Relaxed crystal structures

LiNiO2 (I41/amd), relaxed in r2SCAN:
{"group": "I4_1/amd", "origin": 2, "cell": {"a": 5.811, "c": 7.827}, "sites": [["Li", "8c", 0, 0, 0], ["Ni", "8d", 0, 0, 0.5], ["O", "16h", 0, 0.0126, 0.2624]]}

NiPdO2 (P63/mmc), relaxed in r2SCAN:
{"group": "P6_3/mmc", "cell": {"a": 2.875, "c": 11.9}, "sites": [["Pd", "2c", "1/3", "2/3", 0.25], ["Ni", "2a", 0, 0, 0], ["O", "4f", "1/3", "2/3", 0.0836]]}

CuNiO2 (P63/mmc), relaxed in r2SCAN:
{"group": "P6_3/mmc", "cell": {"a": 2.915, "c": 11.216}, "sites": [["Cu", "2c", "1/3", "2/3", 0.25], ["Ni", "2a", 0, 0, 0], ["O", "4f", "1/3", "2/3", 0.089]]}

NiAuO2 (P63/mmc), relaxed in r2SCAN:
{"group": "P6_3/mmc", "cell": {"a": 2.956, "c": 12.045}, "sites": [["Au", "2c", "1/3", "2/3", 0.25], ["Ni", "2a", 0, 0, 0], ["O", "4f", "1/3", "2/3", 0.0814]]}

LiNiO2 (I41/amd), relaxed in r2SCAN:
{"group": "I4_1/amd", "origin": 2, "cell": {"a": 3.966, "c": 8.26}, "sites": [["Li", "4a", 0, 0.75, 0.125], ["Ni", "4b", 0, 0.25, 0.375], ["O", "8e", 0, 0.25, 0.1461]]}

CsMnO2 (I-42d), relaxed in r2SCAN:
{"group": "I-42d", "cell": {"a": 6.071, "c": 8.135}, "sites": [["Mn", "4a", 0, 0, 0], ["Cs", "4b", 0, 0, 0.5], ["O", "8d", 0.068, 0.25, 0.125]]}

RbTiO2 (I-42d), relaxed in r2SCAN:
{"group": "I-42d", "cell": {"a": 6.117, "c": 7.397}, "sites": [["Ti", "4a", 0, 0, 0], ["Rb", "4b", 0, 0, 0.5], ["O", "8d", 0.1124, 0.25, 0.125]]}

KNiO2 (I-42d), relaxed in r2SCAN:
{"group": "I-42d", "cell": {"a": 5.821, "c": 6.621}, "sites": [["Ni", "4a", 0, 0, 0], ["K", "4b", 0, 0, 0.5], ["O", "8d", 0.1196, 0.25, 0.125]]}

NiPtO2 (P63/mmc), relaxed in r2SCAN:
{"group": "P6_3/mmc", "cell": {"a": 2.866, "c": 11.971}, "sites": [["Pt", "2c", "1/3", "2/3", 0.25], ["Ni", "2a", 0, 0, 0], ["O", "4f", "1/3", "2/3", 0.0854]]}

MnPtO2 (C2/m), relaxed in r2SCAN:
{"group": "C2/m", "cell": {"a": 5.297, "b": 2.836, "c": 6.269, "beta": 102.57}, "sites": [["Mn", "2a", 0, 0, 0], ["Pt", "2d", 0, 0.5, 0.5], ["O", "4i", 0.4027, 0, 0.1726]]}
